Relaxed structures: amorphous Si73Ba15K12 oxide

A learned potential made each cell by melting and quenching, and DFT then relaxed it at 0 K.

A cell of the glass, with its volume free (Ba6K4O62Si27), relaxed in r2SCAN+rVV10:
99
Lattice="11.4437 0 0 0 11.4437 0 0 0 11.4437" pbc="T T T"
O 0.849 3.086 0.11
Ba 3.287 2.146 0.157
O 5.825 5.389 0.289
O 0.337 9.95 0.261
Si 4.583 6.452 0.548
O 1.715 7.741 0.604
K 4.388 9.866 0.648
Si 1.64 6.089 0.72
Ba 9.897 2.24 0.895
O 3.215 5.632 0.882
Si 6.328 1.376 0.96
O 8.36 4.547 1.047
O 7.856 9.1 1.035
O 6.137 3.018 1.21
Si 6.8 4.478 1.277
Si 0.965 8.96 1.338
O 7.777 0.939 1.413
O 5.02 0.725 1.576
O 0.69 5.621 1.866
O 5.02 7.212 1.954
O 2.047 9.871 2.184
O 11.19 8.507 2.355
O 2.054 1.069 2.563
O 3.443 3.283 2.637
Si 7.725 9.05 2.631
O 6.424 5.085 2.8
Ba 9.882 5.896 2.886
O 7.443 7.467 3.023
Si 6.032 6.634 3.088
Si 1.52 11.098 3.096
O 10.428 3.384 3.188
O 11.321 10.993 3.181
O 6.484 9.835 3.334
O 9.063 9.506 3.433
Si 2.671 2.275 3.532
Si 10.666 9.527 3.532
K 2.829 5.516 3.7
K 6.063 2.439 3.806
O 1.899 7.737 4.112
O 1.375 2.74 4.414
Si 11.311 3.299 4.481
O 5.264 6.715 4.511
O 2.026 10.992 4.619
O 3.669 1.737 4.743
O 4.382 9.792 4.898
Si 6 9.846 4.889
O 11.194 9.07 5.013
O 0.086 4.834 5.126
Si 1.175 8.258 5.367
O 10.546 2.375 5.628
Si 3.066 10.321 5.65
O 6.507 11.181 5.619
O 6.57 8.579 5.725
O 8.516 4.106 5.826
O 9.317 6.69 5.844
Si 5.727 7.192 6.02
Si 3.873 1.59 6.338
O 8.048 1.597 6.329
Si 9.171 2.726 6.405
O 2.145 9.196 6.372
Si 0.617 5.514 6.494
Si 8.37 5.618 6.471
O 6.797 6.022 6.483
O 0.701 7.137 6.494
O 5.452 1.896 6.585
O 3.474 0.043 6.722
Si 6.694 0.848 6.765
O 2.094 4.98 6.896
O 2.97 2.552 7.241
O 4.665 7.325 7.171
K 0.631 0.68 7.366
O 11.095 5.225 7.744
Ba 9.936 8.374 7.949
O 9.743 10.876 7.924
O 9.624 2.958 7.952
Si 2.685 3.952 8.065
O 8.625 5.349 8.146
O 6.615 0.314 8.265
Si 9.934 4.436 8.539
Ba 2.655 7.662 8.827
O 3.874 4.579 8.874
O 1.394 3.529 8.998
O 0.833 9.48 9.142
Ba 6.116 6.003 9.157
Si 9.752 11.211 9.473
Si 7.022 0.36 9.84
O 8.584 0.847 9.92
O 11.192 0.326 10.01
O 10.461 4.271 10.043
O 7.817 7.813 10.023
Si 0.955 10.604 10.307
Si 0.659 4.085 10.362
O 9.372 9.861 10.356
O 6.81 10.297 10.42
O 1.22 5.618 10.624
O 2.368 11.287 10.566
O 6.116 1.371 10.699
O 4.461 7.41 10.737
Si 7.954 9.17 10.821

A cell of the glass, with its volume free (Ba5K4O61Si27), relaxed in r2SCAN+rVV10:
97
Lattice="11.3842 0 0 0 11.3842 0 0 0 11.3842" pbc="T T T"
O 0.221 6.671 0.18
K 7.503 4.005 0.384
O 9.172 7.577 0.418
O 10.928 1.068 0.537
O 6.483 11.047 0.605
Si 3.243 3.851 0.947
O 4.579 4.707 0.924
O 1.894 4.786 0.979
O 8.918 10.109 0.986
Si 5.733 1.01 1.079
Si 8.838 8.609 1.602
O 4.322 0.575 1.734
O 1.718 0.478 1.774
O 7.235 8.357 1.922
Si 0.177 0.955 2.007
O 6.548 1.97 2.118
O 3.089 2.834 2.233
Si 3.005 1.224 2.426
O 0.261 2.314 2.904
O 9.801 8.465 2.878
O 10.735 11.316 2.989
O 8.308 3.651 3.164
Si 7.451 2.293 3.426
Si 6.515 8.489 3.372
O 5.446 7.283 3.472
O 8.357 0.97 3.625
K 1.779 5.075 3.635
O 5.69 9.888 3.599
O 9.148 6.128 3.761
O 2.877 0.867 4.007
Si 10.134 7.411 4.13
K 2.055 8.943 4.065
Si 9.728 0.333 4.208
Si 9.053 4.614 4.33
O 0.282 7.078 4.257
O 10.599 4.098 4.375
Si 0.024 2.708 4.498
O 5.486 4.948 4.518
O 7.643 8.4 4.495
O 6.609 2.559 4.784
Si 4.929 6.464 4.802
O 3.384 6.576 5.022
O 10.421 1.514 5.121
Si 5.543 10.357 5.173
O 9.423 10.522 5.213
O 5.073 0.499 5.278
Si 3.68 1.32 5.343
O 4.071 2.883 5.298
O 1.267 2.928 5.435
Si 5.517 3.608 5.38
O 9.662 8.052 5.613
Si 8.415 9.281 5.705
O 8.401 4.474 5.769
O 4.335 9.43 5.782
O 6.965 10.214 5.88
O 5.854 6.975 6.115
O 2.939 0.911 6.714
K 1.408 6.542 6.672
O 1.841 9.147 6.78
O 5.774 3.872 6.955
Si 3.383 9.163 7.104
Ba 8.315 2.102 7.406
O 8.549 9.264 7.422
Ba 8.801 6.259 7.577
Si 5.455 7.391 7.622
O 3.883 7.729 7.759
Ba 1.095 2.651 7.974
O 7.02 0.049 8.244
O 10.272 4.047 8.215
Ba 11.173 10 8.18
O 3.876 10.274 8.201
Si 3.13 0.314 8.262
O 6.284 8.603 8.297
Si 7.345 9.907 8.415
Si 6.016 4.433 8.457
O 5.802 6.082 8.557
O 1.675 0.291 8.86
O 7.468 4.082 8.946
O 4.073 1.417 8.998
O 10.412 1.074 9.153
O 4.844 3.862 9.416
O 10.493 7.845 9.379
Si 10.38 4.304 9.785
O 7.847 9.756 10.011
Si 4.395 2.485 10.14
O 0.606 4.578 10.059
O 9.54 5.606 10.285
O 2.616 6.372 10.358
Si 9.998 1.472 10.638
O 9.857 3.102 10.75
Si 10.253 7.044 10.724
O 8.507 0.884 10.967
O 3.078 2.86 11.006
Si 1.393 5.656 11.053
O 5.547 1.957 11.151
Ba 4.807 6.879 11.153
Si 7.928 10.784 11.268

A cell of the glass, with its volume free (Ba6K4O62Si27), relaxed in r2SCAN+rVV10:
99
Lattice="11.6069 0 0 0 11.6069 0 0 0 11.6069" pbc="T T T"
O 3.991 5.166 0.166
O 7.227 7.774 0.286
O 11.088 3.323 0.611
Si 7.853 6.333 0.778
O 9.416 9.146 0.83
O 9.455 6.52 0.933
O 2.887 11.024 0.988
Si 10.404 7.869 1.129
Ba 1.916 1.831 1.211
Si 4.42 11.253 1.274
K 9.581 1.142 1.438
O 2.198 6.615 1.573
Si 3.361 5.511 1.679
O 5.141 9.853 1.722
O 7.236 5.975 2.255
O 4.65 6.403 2.289
O 4.73 0.78 2.423
O 2.887 4.198 2.471
Ba 0.227 5.093 2.491
O 11.06 7.829 2.553
Ba 1.821 8.964 2.576
O 7.341 1.54 2.822
O 0.098 1.452 2.996
Si 5.996 6.676 3.092
O 6.318 8.239 3.344
Si 5.393 9.597 3.35
Si 6.065 0.842 3.427
O 6.284 10.87 3.862
O 3.986 9.453 4.061
Ba 7.907 3.678 4.171
Si 0.12 0.614 4.34
O 0.496 10.672 4.261
O 10.224 4.666 4.492
O 5.951 5.953 4.555
O 5.555 1.743 4.745
K 3.02 3.212 4.961
K 10.373 8.717 4.976
O 3.394 6.027 5.169
O 1.385 7.84 5.193
O 10.401 0.944 5.39
O 1.124 1.369 5.532
O 0.976 5.172 5.487
Si 4.886 6.214 5.786
Si 1.931 6.487 5.79
Si 11.028 4.718 5.857
Ba 2.538 10.206 6.008
Si 5.271 1.321 6.315
O 5.017 7.688 6.448
Si 11.395 1.71 6.461
O 7.59 4.058 6.54
O 3.811 0.784 6.566
O 11.124 3.286 6.623
O 6.462 0.251 6.654
O 5.124 5.068 6.878
O 10.451 5.811 6.911
O 5.497 2.578 7.339
Si 6.281 4.02 7.406
O 2.172 6.537 7.409
O 8.926 7.865 7.465
O 8.244 10.328 7.758
O 11.54 1.028 7.92
Si 7.337 0.041 7.959
Si 4.929 8.342 7.961
Si 9.817 6.649 8.111
O 4.093 9.676 8.054
O 8.234 1.332 8.344
Si 8.029 8.854 8.39
O 6.479 8.444 8.482
Si 2.852 6.378 8.854
O 4.252 7.199 8.939
O 11.014 7.377 8.936
O 6.545 4.398 8.986
O 8.806 5.863 9.088
Ba 3.504 0.581 9.254
O 3.151 4.848 9.25
O 6.362 11.396 9.269
Si 11.588 1.442 9.518
O 0.051 3.077 9.544
Si 8.711 1.818 9.819
Si 7.902 4.726 9.788
O 8.825 3.406 9.912
O 1.835 7.056 9.949
O 8.618 8.84 9.907
O 10.104 1.079 10.165
O 1.164 0.765 10.304
Si 0.245 6.949 10.26
O 11.332 5.465 10.595
O 3.83 2.641 10.673
Si 3.287 4.115 10.718
Si 6.631 0.056 10.854
O 7.618 1.334 10.945
Si 0.161 3.937 10.921
O 1.745 4.061 11.31
O 7.51 5.207 11.297
Si 8.152 9.052 11.437
O 5.173 0.166 11.503
K 4.371 7.924 11.492
O 11.508 7.901 11.525
O 7.356 10.427 11.576

A cell of the glass, with its volume free (Ba6K4O62Si27), relaxed in r2SCAN+rVV10:
99
Lattice="11.4335 0 0 0 11.4335 0 0 0 11.4335" pbc="T T T"
O 2.656 1.412 0.144
Si 8.602 5.154 0.06
O 3.137 6.424 0.437
Si 3.814 7.838 0.407
O 0.889 3.38 0.799
O 7.786 4.086 0.944
O 8.815 6.506 0.897
O 5.392 7.879 0.885
Si 11.051 4.288 1.12
Si 6.295 9.226 1.143
O 3.01 9.083 1.183
Ba 9.817 11.112 1.27
Ba 4.837 1.075 1.506
O 4.431 3.825 1.71
O 0.091 5.738 1.7
O 7.776 8.708 1.775
O 8.194 1.686 2.196
Si 8.446 3.24 2.166
O 10.066 3.602 2.227
Si 8.454 7.319 2.22
O 0.718 8.306 2.221
O 5.647 10.14 2.263
Si 2.217 8.883 2.559
Si 11.409 6.974 2.748
O 9.867 7.41 3.045
Si 4.228 4.155 3.223
O 7.392 6.559 3.174
O 11.355 0.517 3.268
O 2.1 10.31 3.293
O 2.973 7.681 3.358
O 7.873 3.927 3.562
O 2.887 4.998 3.721
O 8.891 10.323 3.837
K 1.066 2.858 3.933
O 5.443 4.993 3.922
O 4.06 2.671 3.968
Si 7.02 5.233 4.039
O 0.752 6.469 4.116
Si 0.885 11.035 4.135
Si 2.409 6.454 4.248
Ba 6.343 9.337 4.465
O 5.692 0.55 4.58
O 0.032 9.734 4.735
Ba 8.257 1.323 4.758
Si 9.88 9.912 4.996
Si 4.817 1.771 5.11
O 1.53 0.478 5.333
O 7.423 5.564 5.564
O 4.159 9.152 5.565
O 5.948 2.791 5.755
O 2.808 6.772 5.786
O 9.331 8.7 6.009
O 3.742 1.431 6.253
O 5.398 6.975 6.338
O 9.682 11.038 6.273
Si 3.961 7.82 6.369
Si 2.209 1.013 6.73
K 0.019 6.832 6.799
Si 6.575 6.04 6.887
O 8.172 2.855 7.036
O 1.484 2.439 7.055
Si 6.544 3.123 7.203
Si 9.231 9.799 7.288
K 4.872 10.916 7.529
O 6.171 4.638 7.613
O 7.64 6.835 7.818
O 3.647 8.137 7.924
O 7.796 9.944 7.923
O 2.293 11.418 7.917
O 0.828 4.819 8.129
O 10.636 2.604 8.209
O 9.291 4.814 8.232
O 6.005 2.134 8.347
Si 9.167 3.194 8.331
Si 0.753 3.258 8.289
O 10.401 9.448 8.359
Si 8.618 6.122 8.88
O 5.894 9.075 9.06
Si 4.699 7.963 9.19
O 9.812 7.124 9.326
O 5.134 6.475 9.394
O 7.219 0.198 9.533
O 8.296 2.627 9.585
Si 7.173 9.973 9.645
Si 6.876 1.755 9.734
O 1.385 2.785 9.732
Si 10.012 8.709 9.795
O 7.807 5.557 10.168
Ba 1.749 10.534 10.195
K 0.98 6.326 10.337
O 8.57 9.28 10.252
O 3.717 8.566 10.365
Ba 4.395 4.386 10.672
O 11.171 8.913 10.837
O 6.008 2.184 10.969
Si 1.234 2.06 11.215
O 10.125 4.587 11.229
O 6.525 10.086 11.247
O 0.057 0.97 11.255

A cell of the glass, with its volume free (Ba6K4O62Si27), relaxed in r2SCAN+rVV10:
99
Lattice="11.7195 0 0 0 11.7195 0 0 0 11.7195" pbc="T T T"
O 5.87 5.694 0.19
O 3.479 6.637 0.224
Si 7.479 5.561 0.315
O 4.775 10.851 0.304
O 0.875 7.294 0.547
O 2.911 9.053 0.619
Si 3.232 10.668 0.566
O 11.454 11.53 0.62
O 4.041 4.129 1.042
O 8.415 2.048 1.138
Ba 5.699 8.577 1.068
O 7.854 5.542 1.876
O 1.614 3.466 2.012
O 3.784 1.738 2.068
Si 3.177 3.277 2.113
O 10.357 4.491 2.093
Ba 10.416 9.567 2.065
O 2.763 11.045 2.109
Ba 10.963 1.945 2.153
O 7.784 9.274 2.409
O 10.066 7.063 2.482
Si 9.36 5.636 2.604
Ba 0.751 5.909 2.704
K 6.647 2.892 2.837
Si 3.222 0.547 3.014
O 3.772 3.721 3.605
O 1.936 1.14 3.842
O 10.835 11.589 3.785
Si 7.638 8.947 3.945
O 4.246 0.064 4.193
O 8.885 5.314 4.154
O 7.224 7.41 4.272
O 6.431 9.819 4.666
O 2.633 5.731 4.815
O 9.021 9.297 4.772
O 6.296 5.094 4.865
Si 7.657 6.005 4.924
Si 3.136 4.223 4.988
O 7.521 0.434 5.181
O 0.126 6.014 5.341
Si 11.301 11.486 5.284
Si 1.763 1.62 5.375
O 9.037 2.643 5.533
O 1.878 3.245 5.484
O 0.739 10.324 5.452
O 6.331 2.642 5.659
O 1.874 7.948 5.817
Si 6.756 10.89 5.832
Si 3.965 11.492 5.776
O 0.295 1.178 5.863
Si 7.756 1.854 5.955
Si 1.547 6.354 5.975
Si 5.858 4.124 6.102
O 3.237 10.101 6.094
O 4.225 4.059 6.179
O 2.985 1.002 6.288
Si 1.764 9.45 6.33
Si 9.236 9.758 6.326
O 10.161 11.079 6.376
O 8.128 6.087 6.463
Ba 10.743 4.18 6.64
O 5.385 11.409 6.551
O 7.749 10.155 6.913
O 9.932 8.538 7.099
O 1.954 5.706 7.373
O 6.352 4.688 7.51
O 7.62 1.529 7.583
O 1.435 9.47 7.913
Si 7.867 5.459 7.982
O 8.519 3.962 8.38
O 9.516 6.146 8.418
Ba 2.686 3.555 8.531
K 4.357 6.98 8.538
Si 9.929 7.705 8.484
O 10.021 1.864 8.604
Si 8.472 2.362 8.665
O 7.077 6.486 9.006
O 11.433 7.772 9.094
O 0.246 3.54 9.155
Si 0.901 8.861 9.314
O 8.857 8.461 9.457
Si 11.144 2.303 9.723
O 0.38 1.03 10.039
Si 7.527 7.694 10.023
O 2.147 8.078 10.038
K 6.391 11.299 9.952
O 4.032 4.787 10.138
O 7.903 2.013 10.155
O 0.303 10.066 10.198
O 6.316 8.657 10.331
K 10.916 5.546 10.931
Si 0.61 11.457 11.023
O 10.269 2.732 11.066
O 8.139 4.288 11.309
O 2.237 11.44 11.261
O 8.073 6.934 11.394
Si 8.646 2.723 11.469
Si 4.312 5.249 11.611
Si 2.263 7.726 11.657
